Relaxed structures: amorphous SiO2/HfO2 with an oxide layer of 50% Ge and 50% V

Each slab has the added oxide between SiO2 below and HfO2 above. Learned potentials melted, quenched and relaxed it. DFT then relaxed only its middle, for up to 12 steps.

A slab (Ge4Hf24O114Si24V4), relaxed in r2SCAN:
170
Lattice="10.5 0 0 0 10.5 0 0 0 30" pbc="T T F"
O 9.98 6.447 5.466
O 8.835 9.25 5.486
O 1.002 4.284 5.812
O 8.344 1.584 5.893
Si 9.176 7.733 6.104
O 3.7 4.014 6.229
O 8.813 4.104 6.207
O 4.013 0.08 6.267
O 2.123 1.965 6.332
Si 10.143 5.045 6.306
O 7.734 7.048 6.296
O 5.351 8.254 6.26
Si 8.335 0.041 6.415
O 6.27 3.27 6.478
Si 2.203 3.553 6.637
Si 7.845 2.907 6.728
O 1.362 9.98 6.691
O 5.545 5.747 6.847
O 6.756 10.362 6.754
Si 2.582 0.539 6.92
Si 5.262 9.753 6.883
Si 5.084 4.227 7.045
Si 6.294 7.138 6.977
O 10.095 8.07 7.401
O 9.394 0.018 7.67
Si 0.196 9.522 7.756
O 10.331 5.324 7.908
O 1.98 3.914 8.226
O 7.871 2.614 8.343
O 2.798 0.661 8.519
O 6.611 7.559 8.524
O 4.989 9.603 8.47
O 4.756 4.007 8.615
Si 0.583 4.335 8.955
O 10.26 2.956 9.128
O 0.914 9.46 9.205
Si 6.001 8.777 9.452
Si 8.787 2.666 9.674
Si 1.976 0.059 9.77
O 7.01 9.968 9.839
Si 5.117 3.484 10.118
O 5.796 1.957 10.233
O 0.727 5.079 10.365
O 8.464 1.323 10.487
Si 6.926 0.819 10.715
O 0.976 0.969 10.667
O 6.123 4.544 10.841
O 3.12 10.106 10.802
O 8.636 3.72 10.93
O 3.704 3.792 10.916
O 5.471 8.233 10.863
O 3.735 6.559 11.522
O 0.598 7.233 11.842
Si 0.758 5.623 11.879
Si 3.532 5.011 12.007
Si 0.423 0.589 12.149
Si 4.653 7.744 12.167
O 6.811 0.395 12.261
O 9.864 9.868 12.377
Si 3.187 10.36 12.412
V 9.412 3.421 12.509
Ge 6.2 4.47 12.618
O 2.044 4.998 12.591
O 10.495 2.064 12.654
O 3.775 1.3 12.809
O 10.127 4.974 12.874
O 3.921 9.016 12.887
O 6.08 2.751 12.968
O 1.661 10.417 12.981
V 0.044 8.328 13.126
O 4.554 4.754 13.215
O 7.489 5.437 13.152
O 5.465 7.144 13.423
O 8.439 3.174 13.734
Si 6.984 0.132 13.841
O 9.328 7.588 13.796
Ge 4.806 2.106 13.974
O 6.935 9.049 14.054
O 1.343 8.055 14.309
O 5.62 0.685 14.667
Si 6.15 7.826 14.744
O 8.061 0.771 14.834
Hf 8.133 5.045 15.058
O 4.079 2.959 15.307
O 6.61 3.978 15.455
O 7.198 6.88 15.541
O 4.987 8.265 15.799
O 9.33 3.527 16.068
V 1.387 8.315 16.067
O 10.343 8.788 16.407
Ge 5.237 3.657 16.496
O 2.71 9.437 16.462
Hf 7 0.634 16.605
O 9.096 5.841 16.711
O 7.617 9.325 16.867
O 1.722 6.955 16.977
Si 4.243 9.103 16.972
O 5.005 5.205 17.193
Hf 8.588 7.696 17.338
O 5.077 10.432 17.35
O 5.739 2.3 17.47
V 9.347 4.059 17.65
O 8.045 1.293 18.078
O 7.786 4.083 18.317
O 4.121 8.192 18.347
O 0.143 5 18.56
O 10.097 2.695 18.66
O 7.048 7.396 18.695
O 10.154 7.74 18.741
O 3.497 2.946 18.797
Hf 5.203 6.332 18.791
Hf 1.394 6.483 19.041
Hf 4.631 1.332 19.064
O 3.296 5.827 19.185
Ge 9.232 1.12 19.335
O 0.22 0.214 19.525
O 3.085 0.154 19.461
O 8.42 10.057 20.003
O 5.524 4.902 20.127
O 5.486 10.099 20.145
Hf 3.696 9.049 20.289
Hf 10.252 8.968 20.338
Hf 0.056 3.815 20.392
Hf 7.19 3.777 20.353
Hf 3.323 4.031 20.362
Hf 6.983 8.709 20.352
O 1.729 8.029 20.479
O 8.72 2.195 20.728
O 5.332 2.36 20.716
O 8.775 4.788 20.728
O 1.509 5.207 20.654
O 5.214 7.569 20.747
O 1.736 2.67 20.862
O 8.708 7.738 20.929
O 3.484 3.568 22.448
O 10.486 3.57 22.445
O 6.989 3.573 22.45
O 3.499 8.822 22.456
O 6.995 8.824 22.46
O 10.49 8.819 22.457
O 3.49 1.046 22.645
O 10.491 1.045 22.639
O 3.49 6.299 22.643
O 10.491 6.298 22.643
O 6.991 1.05 22.652
O 6.99 6.3 22.65
Hf 1.739 2.164 22.93
Hf 5.239 2.164 22.936
Hf 8.742 2.165 22.933
Hf 1.741 7.415 22.938
Hf 5.242 7.416 22.942
Hf 8.742 7.418 22.943
Hf 3.487 4.829 24.029
Hf 6.989 4.829 24.034
Hf 10.488 4.828 24.028
Hf 3.492 10.08 24.037
Hf 6.992 10.082 24.041
Hf 10.493 10.082 24.035
O 1.737 3.539 24.398
O 5.238 3.539 24.403
O 8.739 3.54 24.402
O 1.744 8.79 24.407
O 5.242 8.792 24.412
O 8.742 8.791 24.415
O 1.739 0.732 24.461
O 5.239 0.732 24.465
O 8.745 0.733 24.462
O 1.739 5.978 24.459
O 5.236 5.978 24.465
O 8.741 5.979 24.463

A slab (Ge4Hf24O114Si24V4), relaxed in r2SCAN:
170
Lattice="10.5 0 0 0 10.5 0 0 0 30" pbc="T T F"
O 6.786 10.088 5.447
O 4.285 0.281 5.64
O 1.712 0.873 5.575
O 9.535 0.22 5.652
O 4.627 8.132 5.706
O 7.779 2.079 6.006
O 3.583 2.873 5.999
O 4.343 5.45 5.954
O 2.183 6.984 6.021
Si 5.308 9.598 6.057
Si 8.001 0.454 6.185
Si 3.167 1.306 6.208
O 9.868 6.897 6.331
Si 0.483 0.132 6.387
Si 3.774 6.914 6.418
O 8.024 4.979 6.598
O 0.832 9.074 6.66
Si 4.42 4.039 6.782
Si 0.841 7.464 6.809
Si 7.532 3.424 6.93
O 5.934 3.531 6.988
Si 8.569 6.41 7.22
O 7.524 7.674 7.462
O 5.565 9.463 7.654
O 7.997 10.326 7.714
O 0.487 0.898 7.833
O 3.092 1.121 7.813
O 3.866 6.94 8.062
Si 7.041 9.083 8.216
O 8.294 2.97 8.281
O 3.903 4.361 8.296
O 1.005 6.893 8.333
O 9.058 6.115 8.731
Si 1.804 0.98 8.778
Si 3.947 5.738 9.169
O 0.06 4.413 9.335
Si 0.048 6.058 9.332
Si 9.15 3.541 9.547
O 2.084 10.141 9.689
O 1.798 2.219 9.757
O 6.811 8.597 9.757
O 5.212 6.314 10.086
O 2.614 5.595 10.169
O 9.74 2.282 10.373
O 4.265 8.722 10.37
O 8.135 4.282 10.563
Si 5.612 7.851 10.615
O 0.105 6.798 10.756
Si 2.959 9.491 10.896
Si 0.743 2.315 10.966
O 6.088 0.64 11.316
Si 2.381 4.796 11.592
O 1.258 3.634 11.695
O 2.044 8.408 11.684
O 10.119 9.276 11.704
O 3.868 4.203 11.776
Si 0.499 7.938 11.844
O 3.522 0.139 11.953
O 0.774 1.082 11.965
Si 8.075 4.336 12.175
O 6.036 7.884 12.203
V 5.088 0.738 12.519
O 6.601 4.934 12.518
O 9.383 5.112 12.711
Si 10.372 10.495 12.735
O 7.996 2.859 12.829
O 1.74 5.66 12.808
Ge 5.138 4.11 12.936
O 8.867 0.411 13.174
O 5.162 2.371 13.205
O 0.057 7.361 13.307
Si 0.199 5.754 13.461
Si 8.627 1.838 13.886
O 5.718 10.226 13.876
V 6.096 8.105 14.035
O 0.821 10.166 14
O 10.131 2.356 14.201
O 4.572 5.011 14.291
O 4.629 7.892 14.601
O 6.988 6.811 14.732
O 0.179 5.124 14.935
O 7.695 1.663 15.205
O 2.482 3.612 15.31
Si 3.535 4.801 15.494
Hf 0.541 3.291 15.575
O 6.958 8.981 15.733
Ge 1.139 10.169 15.691
Hf 6.226 0.345 15.754
O 4.339 1.595 15.827
O 2.855 6.163 15.966
O 2.59 9.283 15.956
O 10.259 9.369 16.38
O 1.202 1.304 16.52
O 7.438 4.972 16.622
O 4.535 4.228 16.714
O 9.477 3.186 16.823
Hf 7.179 7.131 16.797
Hf 3.19 7.739 17.031
V 4.591 2.562 17.125
V 7.832 3.447 17.174
O 6.312 2.254 17.283
O 5.214 7.241 17.391
O 5.284 10.211 17.395
O 8.908 7.615 17.85
O 1.282 7.65 17.997
Ge 10.332 8.67 18.008
O 3.289 2.546 18.39
Hf 1.471 1.261 18.589
O 2.623 10.147 18.648
O 7.956 3.555 18.811
O 7.678 10.167 18.781
O 10.408 10.377 18.832
O 7.041 6.492 18.88
O 3.232 6.637 18.854
Ge 5.976 10.14 18.992
Hf 5.152 6.617 19.434
O 0.37 2.653 19.463
O 5.13 8.73 19.808
O 4.995 4.655 19.898
O 10.333 5.502 19.878
O 5.163 0.832 19.971
Hf 1.492 6.786 19.962
O 10.275 8.176 19.975
Hf 8.689 6.728 20.097
Hf 3.581 3.433 20.342
Hf 8.977 10.129 20.306
Hf 9.275 3.42 20.366
Hf 3.542 10.095 20.371
O 2.582 1.447 20.724
O 8.423 1.53 20.764
O 2.374 4.914 20.768
O 7.864 8.498 20.848
O 7.995 4.981 20.901
O 2.442 8.403 20.85
O 9.099 3.222 22.448
O 3.849 6.725 22.45
O 9.098 6.721 22.448
O 9.097 10.221 22.448
O 3.848 3.226 22.451
O 3.848 10.223 22.45
O 1.32 3.222 22.647
O 6.571 3.222 22.645
O 1.32 6.724 22.645
O 6.569 6.722 22.643
O 1.32 10.224 22.646
O 6.569 10.222 22.644
Hf 2.432 1.474 22.934
Hf 7.682 1.472 22.93
Hf 2.433 4.975 22.934
Hf 7.683 4.972 22.93
Hf 2.434 8.474 22.933
Hf 7.682 8.473 22.931
Hf 5.097 3.222 24.035
Hf 10.345 3.222 24.034
Hf 5.096 6.721 24.034
Hf 10.345 6.721 24.034
Hf 5.097 10.221 24.035
Hf 10.347 10.221 24.035
O 3.799 1.475 24.408
O 9.048 1.475 24.406
O 3.799 4.979 24.41
O 9.049 4.974 24.407
O 3.799 8.475 24.409
O 9.049 8.473 24.406
O 0.991 1.471 24.458
O 6.241 1.472 24.457
O 0.99 4.972 24.456
O 6.241 4.971 24.456
O 0.991 8.473 24.458
O 6.242 8.471 24.454

A slab (Ge4Hf24O114Si24V4), relaxed in r2SCAN:
170
Lattice="10.5 0 0 0 10.5 0 0 0 29" pbc="T T F"
O 10.209 9.089 5.026
O 7.659 10.104 5.016
O 9.969 1.146 5.113
O 5.818 1.536 5.131
O 5.078 9.391 5.091
O 4.571 6.675 5.207
O 2.568 8.235 5.226
O 1.618 2.688 5.376
Si 9.177 10.267 5.546
Si 6.171 0 5.592
O 4.926 4.071 5.578
O 2.42 5.132 5.617
Si 4.148 8.184 5.68
Si 1.2 8.951 5.74
O 7.561 3.459 5.766
O 1.77 10.483 5.752
Si 0.911 1.338 5.882
Si 6.017 2.934 5.97
Si 4.015 5.354 5.995
Si 1.333 4.062 6.211
O 10.188 4.301 6.218
Si 8.727 3.839 6.855
O 0.701 8.116 7.044
O 6.209 0.022 7.222
O 9.097 10.41 7.186
O 4.386 8.223 7.303
O 0.667 1.459 7.482
O 5.759 2.565 7.541
O 4.184 5.686 7.604
O 1.819 3.884 7.732
O 8.077 5.046 7.716
O 8.884 2.545 7.828
Si 9.695 1.157 8.072
Si 5.887 1.155 8.332
Si 4.749 7.035 8.363
O 6.361 6.863 8.573
Si 0.97 7.788 8.579
O 1.419 6.236 8.8
Si 7.34 5.636 9.023
O 2.149 8.826 8.99
O 4.532 0.781 9.139
Si 1.753 4.677 9.112
O 7.035 1.292 9.48
O 9.855 0.746 9.603
O 10.27 8.113 9.617
O 4.098 7.421 9.834
O 6.359 4.634 9.862
O 0.587 3.947 9.973
O 3.121 4.446 9.952
O 8.559 5.979 10.034
Si 2.931 8.459 10.356
Si 4.252 0.684 10.738
O 3.456 9.817 11.048
Si 6.995 1.363 11.112
Si 9.851 0.682 11.21
O 3.508 2.053 11.183
Si 0.132 8.223 11.209
O 1.75 7.84 11.349
Si 3.372 3.664 11.354
Si 6.324 4.349 11.465
O 5.651 0.583 11.556
Si 0.48 3.578 11.552
Si 8.844 5.806 11.628
O 8.314 0.678 11.712
O 6.947 2.874 11.676
O 10.486 9.77 11.698
O 0.112 2.007 11.774
O 4.755 4.307 11.967
O 9.64 7.197 12.004
O 9.799 4.558 12.061
O 1.973 3.861 12.208
O 7.329 5.429 12.203
O 2.125 6.127 14.421
O 9.701 5.897 14.516
O 3.188 9.064 14.496
O 3.764 3.308 14.843
Ge 2.079 7.795 15.007
O 0.45 8.46 15.052
O 8.396 9.306 15.199
Ge 3.104 4.933 15.302
O 7.119 6.218 15.397
O 0.181 2.917 15.544
O 4.492 5.953 15.538
O 4.573 0.698 15.794
V 8.809 5.984 15.808
O 5.472 8.706 15.852
V 4.117 9.466 16.035
O 10.181 0.412 16.104
V 9.679 9.156 16.08
Ge 3.612 2.137 16.153
O 2.119 1.19 16.488
Ge 5.847 6.017 16.589
O 2.772 7.951 16.621
V 0.318 1.885 16.704
O 2.281 4.297 16.668
O 8.849 4.5 16.673
O 9.2 7.448 16.85
O 6.059 4.696 17.74
O 3.917 2.452 17.93
O 6.053 7.148 17.932
O 9.353 2.19 18.015
O 3.95 9.635 18.027
O 9.211 9.597 18.069
O 6.762 2.298 18.375
O 1.318 2.478 18.373
Hf 7.945 4.019 18.391
O 3.718 6.002 18.391
O 1.419 9.544 18.396
O 6.71 9.638 18.409
O 1.15 6.064 18.51
Hf 2.636 0.706 18.616
Hf 7.927 7.911 18.566
Hf 7.933 0.701 18.746
Hf 2.517 4.383 18.651
Hf 2.582 7.706 18.659
O 8.41 5.966 18.854
Hf 5.327 5.982 19.692
Hf 5.309 2.545 19.805
Hf 5.271 9.498 19.816
Hf 0.007 2.439 19.916
O 9.331 4.041 19.939
Hf 10.237 5.967 19.924
Hf 0.06 9.498 19.874
O 4.135 0.797 19.972
O 4.09 4.152 19.97
O 4.108 7.833 19.999
O 9.359 7.88 20.038
O 9.353 0.704 20.169
O 6.616 4.253 20.242
O 1.422 0.761 20.302
O 1.306 4.206 20.326
O 6.635 7.749 20.29
O 1.357 7.824 20.343
O 6.648 0.75 20.358
O 0.215 2.5 21.963
O 5.466 2.502 21.967
O 0.22 6.003 21.965
O 5.469 6.001 21.966
O 0.218 9.505 21.966
O 5.468 9.504 21.967
O 2.744 2.502 22.165
O 7.994 2.501 22.162
O 2.747 6 22.164
O 7.997 6.001 22.16
O 2.746 9.502 22.163
O 7.995 9.502 22.17
Hf 1.633 0.751 22.448
Hf 1.633 4.251 22.45
Hf 6.882 4.251 22.449
Hf 1.635 7.751 22.449
Hf 6.883 0.751 22.452
Hf 6.884 7.751 22.451
Hf 4.218 2.501 23.554
Hf 9.47 2.5 23.55
Hf 4.221 6 23.553
Hf 9.469 6 23.551
Hf 4.22 9.502 23.552
Hf 9.473 9.5 23.554
O 0.268 0.752 23.923
O 5.516 0.753 23.925
O 0.265 4.251 23.921
O 5.516 4.25 23.923
O 5.517 7.75 23.924
O 0.267 7.753 23.922
O 3.075 0.752 23.976
O 8.327 0.753 23.978
O 3.074 4.252 23.978
O 8.325 4.251 23.974
O 8.326 7.748 23.977
O 3.076 7.752 23.975

A slab (Ge4Hf24O114Si24V4), relaxed in r2SCAN:
170
Lattice="10.5 0 0 0 10.5 0 0 0 30" pbc="T T F"
O 7.376 3.233 5.204
O 6.539 0.26 5.612
Si 7.037 1.801 5.989
O 9.09 5.178 6.104
Si 7.638 4.477 6.245
O 6.461 5.6 6.158
O 8.537 1.467 6.517
O 4.227 7.091 6.618
O 10.352 9.984 6.573
O 5.668 2.308 6.729
O 6.605 8.215 6.676
O 0.634 2.072 6.797
O 10.481 7.232 6.832
Si 6.073 9.755 6.828
Si 5.798 6.813 6.987
O 4.453 9.65 6.965
Si 9.944 0.983 7.103
O 2.06 8.692 7.099
O 3.15 3.108 7.194
O 0.946 4.693 7.206
Si 10.15 5.696 7.229
Si 0.469 8.68 7.349
Si 3.575 8.362 7.435
Si 1.544 3.213 7.535
O 7.687 3.846 7.743
Si 4.573 2.698 7.855
O 6.627 10.364 8.244
O 5.784 6.479 8.594
O 9.738 0.863 8.704
O 9.519 5.755 8.723
O 4.537 1.378 8.811
O 5.279 3.87 8.769
O 0.088 8.867 8.931
O 3.736 7.984 9.024
O 1.504 2.949 9.123
Si 6.876 3.673 9.127
Si 5.978 0.838 9.376
O 6.959 2.121 9.639
Si 4.747 6.939 9.724
Si 10.426 10.303 9.735
O 1.376 0.448 10.095
O 7.534 4.691 10.171
Si 8.962 5.472 10.223
Si 1.751 1.992 10.428
O 3.938 5.709 10.37
O 5.765 10.476 10.701
O 10.087 4.602 10.912
O 5.603 7.658 10.882
O 3.248 2.026 11.051
O 9.592 10.182 11.115
O 8.688 6.72 11.246
O 0.853 2.574 11.636
O 1.965 5.071 11.893
Si 3.546 5.348 11.904
Si 0.631 4.131 12.031
Si 5.925 0.098 12.302
O 4.309 3.995 12.385
Si 3.911 2.417 12.473
Si 5.346 7.649 12.473
O 7.493 0.262 12.641
Si 8.97 10.126 12.611
O 5.183 1.456 12.757
O 4.071 6.675 12.758
Si 8.346 7.09 12.784
O 5.324 9.201 12.935
O 8.856 8.569 13.035
O 7.008 4.078 13.067
O 6.707 6.912 13.094
O 0.078 4.29 13.498
O 2.888 2.197 13.719
O 9.874 0.283 13.81
O 8.774 6.123 14.021
V 7.014 5.096 14.251
O 2.507 4.959 14.72
O 5.37 5.294 14.833
Hf 0.166 5.369 15.139
O 4.272 0.395 15.379
Ge 3.302 1.805 15.369
O 7.888 4.174 15.541
O 1.122 7.046 15.467
V 9.525 0.018 15.56
O 8.014 10.126 15.646
V 3.807 4.922 15.704
O 4.048 3.231 16.118
O 5.231 8.418 16.079
O 1.882 1.538 16.348
O 0.434 3.779 16.25
O 10.402 9.252 16.328
Ge 1.304 8.233 16.706
O 2.737 9.136 16.657
V 4.527 9.674 16.718
O 9.829 1.347 16.798
Si 0.624 2.372 16.929
O 9.527 5.988 16.89
Ge 8.005 5.109 17.026
O 3.273 5.789 17.058
O 6.493 5.85 17.26
O 5.904 0.062 17.403
O 0.99 7.648 18.389
O 0.646 2.49 18.55
O 8.366 4.599 18.713
O 3.986 9.726 18.784
O 8.091 2.022 18.884
O 4.66 7.215 18.943
O 1.177 5.054 18.974
O 8.122 7.155 19.028
O 8.236 10.026 18.982
Hf 6.482 0.802 19.117
O 4.466 1.663 19.091
O 4.65 4.654 19.096
Hf 3.04 5.951 19.127
Hf 9.938 6.173 19.073
O 1.307 10.494 19.072
Hf 9.8 0.904 19.226
Hf 6.309 6.127 19.267
Ge 2.996 0.646 19.468
O 2.581 2.191 20.434
Hf 8.089 3.418 20.424
Hf 1.022 3.559 20.378
Hf 4.58 8.623 20.418
Hf 8.157 8.635 20.415
Hf 1.158 8.808 20.365
Hf 4.492 3.242 20.456
O 2.729 7.514 20.506
O 10.046 7.591 20.543
O 6.329 2.36 20.607
O 9.867 2.286 20.709
O 6.362 7.613 20.724
O 6.248 10.088 20.748
O 9.825 4.875 20.801
O 2.846 4.72 20.877
O 6.573 4.875 20.865
O 9.925 10.084 20.861
O 2.95 10.08 20.956
O 1.126 3.675 22.537
O 4.62 3.676 22.535
O 8.123 3.68 22.53
O 1.12 8.926 22.533
O 4.629 8.927 22.531
O 8.119 8.928 22.534
O 1.122 0.951 22.733
O 4.625 0.951 22.727
O 8.123 0.956 22.718
O 1.125 6.201 22.729
O 4.623 6.203 22.725
O 8.122 6.204 22.726
Hf 2.874 5.086 23.021
Hf 6.372 5.088 23.016
Hf 9.873 5.089 23.016
Hf 2.872 10.338 23.016
Hf 6.375 10.336 23.016
Hf 9.87 10.338 23.017
Hf 1.123 2.424 24.121
Hf 4.625 2.421 24.118
Hf 8.123 2.422 24.112
Hf 1.123 7.672 24.116
Hf 4.624 7.672 24.116
Hf 8.122 7.673 24.117
O 2.874 1.273 24.544
O 6.377 1.271 24.541
O 9.868 1.274 24.544
O 2.872 3.714 24.495
O 6.371 3.713 24.486
O 9.871 3.716 24.488
O 2.875 6.524 24.544
O 6.371 6.522 24.543
O 9.873 6.524 24.542
O 2.873 8.965 24.485
O 6.372 8.964 24.492
O 9.868 8.965 24.489

A slab (Ge4Hf24O114Si24V4), relaxed in r2SCAN:
170
Lattice="10.5 0 0 0 10.5 0 0 0 30" pbc="T T F"
O 6.931 1.698 5.377
O 6.355 4.455 5.607
O 7.755 9.486 5.601
O 8.863 3.273 5.726
O 6.727 7.056 5.876
Si 7.271 3.165 6.021
O 9.401 7.14 5.964
Si 6.895 0.259 6.179
O 0.881 2.665 6.214
O 5.298 10.439 6.181
O 4.234 6.1 6.291
Si 8.002 7.991 6.263
Si 5.842 5.8 6.422
O 1.516 6.285 6.43
O 3.029 1.208 6.799
O 3.01 3.944 6.821
Si 10.006 3.238 6.863
Si 2.876 5.554 7.015
Si 10.464 6.344 6.97
Si 2.219 2.569 7.133
O 10.113 4.796 7.309
Si 4.367 0.51 7.384
O 7.133 3.147 7.634
O 7.339 0.576 7.737
O 8.03 8.326 7.848
O 6.109 5.636 8.009
O 9.803 2.257 8.182
O 5.075 1.674 8.287
O 4.183 9.731 8.347
O 10.271 7.116 8.394
Si 6.678 1.872 8.504
O 2.779 5.827 8.615
O 1.797 2.549 8.713
Si 8.895 7.682 9.052
Si 0.355 2.19 9.426
Si 6.333 6.378 9.418
O 5.415 7.716 9.485
O 7.926 6.538 9.641
Si 4.719 9.157 9.764
O 7.023 2.161 10.043
Si 2.663 5.565 10.176
O 0.429 0.812 10.306
O 9.208 8.641 10.293
O 10.306 3.286 10.469
O 5.957 5.358 10.578
O 5.862 9.99 10.596
O 1.145 5.431 10.667
O 3.391 9.323 10.687
O 3.56 4.339 10.779
O 3.228 6.855 10.973
Si 6.928 2.488 11.631
Si 4.928 4.701 11.599
Si 0.373 0.523 11.93
Si 9.457 8.382 11.881
Si 9.843 3.284 12.016
O 5.616 3.33 12.073
O 8.238 3.273 12.119
O 0.188 7.361 12.09
Si 0.739 5.854 12.186
Si 3.186 9.706 12.246
Si 5.901 10.325 12.206
O 6.872 1.09 12.432
O 9.806 9.886 12.374
O 1.798 10.476 12.459
Si 3.352 6.787 12.598
O 4.382 0.209 12.668
O 10.478 1.925 12.663
O 10.311 4.656 12.741
O 8.281 7.643 12.701
O 4.663 5.819 12.792
O 2.047 5.986 13.145
O 3.336 8.317 13.118
O 6.362 9.121 13.128
V 7.312 7.978 14.185
O 3.62 4.152 14.543
O 5.948 2.78 14.838
O 7.887 6.276 15.019
O 8.207 8.895 15.093
O 5.636 7.887 15.172
O 8.076 0.788 15.637
V 4.712 3.899 15.631
V 6.549 1.576 15.902
O 3.061 6.397 16.098
O 5.143 0.529 16.186
O 5.652 5.353 16.288
O 0.754 4.434 16.585
Ge 7.426 5.87 16.609
Hf 4.793 7.286 16.693
O 10.455 9.63 16.791
Ge 9.299 0.42 16.887
O 3.871 3.313 16.988
V 1.679 5.814 16.951
O 10.181 1.885 17.068
O 6.86 2.448 17.238
O 0.553 7.011 17.246
O 6.841 7.316 17.504
Ge 4.253 0.104 17.624
O 3.591 8.954 17.569
O 8.187 4.803 17.797
Hf 10.455 3.459 18.216
O 3.078 1.107 18.392
O 8.496 10.32 18.427
O 2.37 5.334 18.489
Hf 0.094 8.645 18.477
O 5.629 10.146 18.696
O 5.314 4.703 18.888
Hf 3.627 3.36 19.047
O 4.999 7.535 19.049
O 8.923 7.717 19.089
O 5.353 2.234 19.165
O 8.868 2.569 19.201
O 1.58 2.822 19.196
Hf 7.005 3.445 19.156
Hf 7.074 8.655 19.155
O 1.87 7.854 19.274
Ge 3.508 8.461 19.527
O 0.345 10.224 19.748
O 10.429 5.002 19.767
Hf 1.827 1.045 20.33
Hf 8.891 0.892 20.364
Hf 1.756 6.016 20.416
Hf 8.897 6.152 20.448
O 3.562 9.97 20.419
Hf 5.42 0.745 20.491
Hf 5.275 5.923 20.456
O 3.475 4.777 20.64
O 7.242 4.888 20.551
O 7.203 10.059 20.647
O 6.996 7.363 20.793
O 3.591 2.024 20.911
O 7.107 2.065 20.898
O 0.079 1.871 21.034
O 0.1 7.187 21.017
O 3.556 7.267 20.962
O 1.836 0.862 22.578
O 5.339 0.863 22.577
O 8.834 0.856 22.575
O 1.83 6.111 22.575
O 5.337 6.113 22.572
O 8.84 6.106 22.573
O 1.837 3.387 22.766
O 5.336 3.388 22.763
O 8.836 3.382 22.769
O 1.837 8.637 22.767
O 5.336 8.639 22.764
O 8.838 8.633 22.766
Hf 0.087 2.268 23.058
Hf 3.586 2.272 23.058
Hf 7.085 2.269 23.059
Hf 0.086 7.517 23.059
Hf 3.585 7.523 23.056
Hf 7.085 7.52 23.054
Hf 1.836 4.855 24.157
Hf 5.336 4.856 24.154
Hf 8.836 4.854 24.158
Hf 1.837 10.104 24.159
Hf 5.337 10.105 24.157
Hf 8.836 10.102 24.157
O 0.084 0.894 24.529
O 3.587 0.896 24.529
O 7.087 0.896 24.533
O 0.083 6.144 24.534
O 3.584 6.147 24.525
O 7.086 6.147 24.525
O 0.087 3.703 24.584
O 3.587 3.706 24.584
O 7.083 3.706 24.584
O 0.087 8.953 24.585
O 3.587 8.954 24.585
O 7.085 8.954 24.581
